Relaxed surfaces of CuSiGaGeP2As2 (P1)

Miller indices refer to the conventional cell with roughly a = 5.5 Å, b = 5.5 Å, c = 10.8 Å, alpha = 90.0°, beta = 90.0°, gamma = 90.0°. A slab's termination, or an adsorbate's site, needn't be the most stable one. Unless it was free, the lattice is the bulk crystal's, which may come from another functional.

A (001) slab (4 As, 2 Cu, 2 Ga, 2 Ge, 4 P and 2 Si atoms), relaxed in r2SCAN with the first 8 atoms held:
16
Lattice="5.4591 0 0 0.0087 5.4607 0 0 0 23.4831" pbc="T T F"
Cu 0.056 0.019 9.823
Si 2.688 2.65 9.76
P 4.11 1.365 11.001
P 1.313 3.982 11
Si 5.416 2.695 12.329
Ga 2.75 5.366 12.323
As 1.346 1.367 13.719
P 4.111 3.974 13.686
Ge 3.133 0.152 6.899
Ga 4.97 1.753 7.698
P 1.611 1.139 8.492
As 4.177 3.958 8.502
Cu 2.804 2.695 14.975
Ge 5.421 5.348 15.132
As 3.432 0.839 16.347
As 1.965 4.447 16.379

A (001) slab (4 As, 2 Cu, 2 Ga, 2 Ge, 4 P and 2 Si atoms), relaxed in r2SCAN with the first 8 atoms held:
16
Lattice="5.4591 0 0 0.0087 5.4607 0 0 0 23.5991" pbc="T T F"
P 1.365 1.297 9.979
As 4.097 4.087 9.989
Si 2.688 2.65 11.232
Cu 0.056 0.019 11.295
P 4.11 1.365 12.474
P 1.313 3.982 12.472
Si 5.416 2.695 13.801
Ga 2.75 5.366 13.796
As 3.622 1.8 7.031
As 1.841 3.63 7.019
Ge 2.702 0.006 8.506
Ga 0.045 2.671 8.491
As 1.276 1.339 15.247
P 4.25 4.087 15.161
Cu 2.439 3.174 16.006
Ge 0.649 4.765 16.414

A (102) slab (12 As, 6 Cu, 6 Ga, 6 Ge, 12 P and 6 Si atoms), relaxed in r2SCAN with the first 16 atoms held:
48
Lattice="5.4591 0 0 0.01 15.3369 0 0 0 24.0074" pbc="T T F"
Cu 2.796 13.194 10.921
Ga 2.741 9.321 11.033
As 1.346 11.342 10.992
Ge 2.675 1.805 11.098
Si 2.679 5.587 11.13
P 1.304 7.406 11.07
As 1.41 15.08 11.074
P 1.356 3.745 11.195
P 4.101 5.552 12.916
Si 5.407 7.431 12.92
As 4.018 13.217 12.925
Cu 0.047 3.766 13.03
P 4.102 9.295 12.98
Ge 5.412 11.237 12.982
As 4.08 1.858 13.086
Ga 0.018 15.169 13.087
As 1.05 3.792 6.893
P 1.339 7.592 6.861
As 1.171 15.126 6.92
P 1.216 11.17 7.276
Cu 2.173 1.836 7.541
Ge 2.251 5.658 7.656
Ga 2.371 13.227 7.753
Si 2.253 9.284 7.869
As 3.972 1.778 9.025
Cu 0.278 7.645 8.989
Ge 0.025 15.165 9.032
Ga 0.078 3.665 9.142
P 4.135 9.313 9.104
Si 5.36 11.272 9.104
As 4.109 5.753 9.229
P 4.179 13.175 9.18
P 1.423 3.565 14.821
As 1.354 7.595 14.802
Ga 2.686 5.538 14.852
As 1.465 11.17 14.947
Si 2.699 1.669 14.991
Cu 3.074 9.317 15.027
Ge 2.737 13.297 15.049
P 1.349 15.202 15.056
Si 5.058 3.642 16.005
Ge 4.952 7.55 16.315
Cu 5.056 15.225 16.406
Ga 5.015 11.289 16.504
P 4.018 1.862 16.773
P 4.036 5.468 16.805
As 3.873 13.306 17.157
As 3.882 9.317 17.363

A (1-10) slab (12 As, 6 Cu, 6 Ga, 6 Ge, 12 P and 6 Si atoms), relaxed in r2SCAN with the first 16 atoms held:
48
Lattice="7.7153 0 0 0.0275 10.8147 0 0 0 23.9262" pbc="T T F"
Cu 3.857 0.012 10.943
Cu 0.017 5.164 10.934
P 1.912 1.191 10.982
As 5.884 6.603 11.041
P 5.799 1.19 11.113
Ge 3.876 5.247 11.089
As 1.869 6.602 11.051
Si 7.741 10.764 11.085
As 7.673 3.916 12.927
As 3.863 9.528 12.941
Ga 1.978 2.52 12.977
Si 5.752 2.525 12.977
P 3.925 3.882 12.992
Ge 1.905 8.081 12.976
Ga 5.86 8.1 12.979
P 0.048 9.518 12.981
As 1.934 6.821 6.872
P 5.682 1.307 7.017
As 5.791 6.768 6.981
P 1.98 1.318 7.226
Cu 7.655 0.425 7.602
Cu 3.821 5.652 7.61
Ge 0.078 5.579 7.68
Si 3.897 0.337 7.776
Ga 1.985 8 9.02
Ga 5.823 2.445 9.054
Si 1.894 2.485 9.098
P 0.053 3.82 9.139
As 3.816 3.886 9.106
Ge 5.764 8.028 9.056
P 3.878 9.415 9.141
As 7.731 9.467 9.107
P 5.814 1.196 14.808
Si 3.849 0.036 14.924
As 2.017 6.612 14.943
P 1.908 1.219 14.958
Ge 7.671 5.31 14.967
As 5.595 6.584 14.976
Cu 7.734 10.656 14.991
Cu 3.722 4.837 15.082
Si 2.152 3.1 16.175
Ge 5.923 8.575 16.312
Ga 5.806 2.941 16.366
Ga 1.88 8.57 16.376
P 0.179 3.985 16.895
P 3.934 9.697 16.862
As 7.72 9.706 17.31
As 3.903 3.969 17.39

A (01-2) slab (12 As, 6 Cu, 6 Ga, 6 Ge, 12 P and 6 Si atoms), relaxed in r2SCAN with the first 16 atoms held:
48
Lattice="5.4607 0 0 -0.0289 15.3624 0 0 0 24.011" pbc="T T F"
As 1.33 1.887 10.913
Ge 5.428 3.904 10.95
Ge 0.027 7.83 11.041
P 1.402 13.601 11.033
Cu 5.367 15.318 10.988
As 1.415 5.844 11.099
P 1.405 9.723 11.095
Ga 0.015 11.65 11.102
P 4.086 15.317 12.843
Ga 2.765 1.905 12.905
As 4.037 3.99 12.938
Si 2.731 13.496 12.882
As 4.007 7.783 12.97
Si 2.682 9.75 12.978
P 4.014 11.611 13.003
Cu 2.642 5.871 13.098
As 1.488 9.748 6.671
As 1.561 5.846 6.844
P 1.563 2.003 7.098
P 1.539 13.545 7.259
Cu 0.448 3.901 7.623
Ge 0.462 7.798 7.568
Ge 0.444 11.568 7.723
Ga 0.386 0.167 7.826
Si 2.711 2.032 8.981
P 4.136 3.836 8.978
Ga 2.738 5.747 8.977
Cu 2.389 9.756 8.991
As 4.018 7.92 9.075
P 3.998 0.124 9.215
As 3.981 11.564 9.159
Si 2.731 13.611 9.161
P 1.222 5.843 14.821
P 1.375 9.844 14.823
As 1.252 13.34 14.775
Ge 5.37 0.03 14.896
Ge 5.442 3.835 14.936
Ga 0.06 7.866 14.906
As 1.461 1.915 14.991
Cu 5.115 11.423 15.017
Si 3.052 5.923 15.974
Si 3.194 9.823 16.147
Ga 3.121 13.403 16.398
Cu 3.208 1.948 16.511
P 4.025 7.819 16.754
As 4.107 4.093 16.931
As 4.346 15.351 17.08
P 4.134 11.45 17.179

A (110) slab (12 As, 6 Cu, 6 Ga, 6 Ge, 12 P and 6 Si atoms), relaxed in r2SCAN with the first 16 atoms held:
48
Lattice="7.7276 0 0 -0.038 10.8146 0 0 0 23.9172" pbc="T T F"
As 3.82 6.613 10.928
P 3.908 1.202 10.984
P 7.641 1.201 11.014
Ga 1.908 2.524 11.047
Si 5.772 2.53 10.962
Ge 1.89 8.085 10.959
As 7.694 6.614 11.085
Ga 5.751 8.105 11.057
Cu 3.951 0.028 12.932
As 5.817 3.925 12.88
Cu 0.078 5.18 12.937
Ge 3.787 5.262 12.938
As 1.92 9.537 12.913
Si 7.635 10.78 12.931
P 1.888 3.892 12.99
P 5.743 9.527 12.956
As 3.72 6.504 6.545
P 7.708 1.153 6.719
As 7.593 6.458 6.949
P 3.708 1.047 7.162
Ga 5.828 2.157 7.625
Ga 1.921 7.686 7.574
Ge 5.507 7.48 7.69
Si 1.704 2 7.762
Cu 4.003 5.469 8.799
Cu 0.184 0.221 8.891
As 2.051 3.946 9.024
As 5.858 9.492 9.013
P 5.72 3.928 9.14
Ge 7.697 5.213 9.061
P 1.886 9.492 9.074
Si 3.818 10.711 9.094
P 0.043 1.254 14.77
P 3.801 1.274 14.819
Si 1.92 2.571 14.846
As -0.009 6.673 14.813
Ge 5.769 8.138 14.878
Ga 5.789 2.587 14.976
As 3.834 6.639 14.951
Ga 1.915 8.171 15.006
Cu 0.059 10.44 16.275
Si 3.726 10.404 16.253
Cu 3.926 4.809 16.367
Ge 7.618 4.848 16.355
As 1.927 3.682 16.895
As 5.726 9.416 16.924
P 5.769 3.756 16.999
P 1.937 9.427 16.981

A (012) slab (12 As, 6 Cu, 6 Ga, 6 Ge, 12 P and 6 Si atoms), relaxed in r2SCAN with the first 16 atoms held:
48
Lattice="5.4607 0 0 -0.0637 15.3728 0 0 0 23.9529" pbc="T T F"
Cu 2.671 2.245 10.948
Si 2.702 5.968 10.91
P 1.413 7.866 10.919
As 1.444 0.247 10.994
P 1.425 4.085 10.956
Si 2.743 9.717 11.006
As 1.304 11.592 11.112
Ga 2.738 13.584 11.076
As 4.066 2.104 12.831
Ge 0.047 4.05 12.849
Ge 5.457 0.116 12.935
As 4.028 5.979 12.878
Ga 0.027 7.955 12.869
P 4.026 9.856 12.89
Cu 5.369 11.685 13.042
P 4.089 13.54 13.027
As 1.218 7.697 6.78
As 1.062 11.621 6.854
P 1.345 0.307 7.061
P 1.377 4.02 7.123
Cu 2.156 13.646 7.43
Ga 2.314 9.705 7.604
Si 2.338 5.965 7.673
Si 2.357 2.106 7.806
As 3.945 13.538 8.932
Ge 0.079 0.04 8.977
Cu 0.088 7.839 9.047
Ge -0.011 11.621 8.997
As 4.188 2.083 9.136
Ga -0.015 4.151 9.069
P 4.057 6.081 9.095
P 4.114 9.653 9.173
Si 2.651 9.816 14.738
P 1.465 11.732 14.682
P 1.433 7.863 14.779
As 1.467 4.188 14.854
Si 2.782 13.62 14.901
As 1.336 0.103 14.995
Ga 2.81 2.066 14.97
Cu 2.913 6.136 15.024
Ga 5.11 11.822 16.09
Ge 5.055 7.801 16.19
Cu 4.897 0.241 16.405
Ge 5.031 3.991 16.366
As 3.862 9.805 16.768
P 3.877 13.615 16.811
P 3.938 2.158 17.028
As 4.022 5.973 17.235

A (101) slab (12 As, 6 Cu, 6 Ga, 6 Ge, 12 P and 6 Si atoms), relaxed in r2SCAN with the first 20 atoms held:
48
Lattice="5.4591 0 0 0.0013 12.0943 0 0 0 28.667" pbc="T T F"
Cu 0.047 7.233 11.292
As 1.337 11.321 11.831
As 4.08 5.442 11.953
Ga 2.733 9.418 12.514
Ga 0.008 3.522 12.599
As 4.008 1.62 13.067
P 1.295 7.615 13.159
Si 2.67 5.91 13.795
Ge 5.403 11.855 13.751
P 1.347 4.184 14.443
P 4.094 10.014 14.368
Si 5.398 8.228 14.904
Ge 2.666 2.314 14.968
P 4.092 6.445 15.499
As 1.391 0.352 15.602
Cu 2.778 10.609 16.057
Cu 0.038 4.789 16.175
As 1.328 8.877 16.714
As 4.071 2.997 16.836
Ga 2.724 6.974 17.397
As 4.616 8.397 7.304
Ga 2.202 0.292 7.588
As 4.013 4.117 8.024
Ga 5.248 6.213 8.264
P 0.95 9.795 8.278
Ge 0.157 2.139 8.621
Si 2.759 8.43 8.959
P 4.097 0.415 9.417
P 1.578 6.609 9.635
Ge 2.759 4.635 10.068
Si 5.287 10.71 10.077
As 1.324 2.787 10.682
P 4.074 8.919 10.718
Cu 2.781 0.991 11.138
Ga 5.43 1.037 17.515
P 1.268 5.179 17.927
As 3.92 11.269 18.05
Si 2.589 3.497 18.621
Ge 0.032 9.527 18.715
P 1.352 1.712 19.345
P 4.237 7.6 19.259
Si 0.141 5.782 19.787
Ge 2.985 0.043 20.261
P 3.778 4.362 20.377
Cu 5.147 2.616 20.497
As 1.589 9.987 20.517
Cu 2.491 7.871 20.609
As 1.966 5.72 21.448
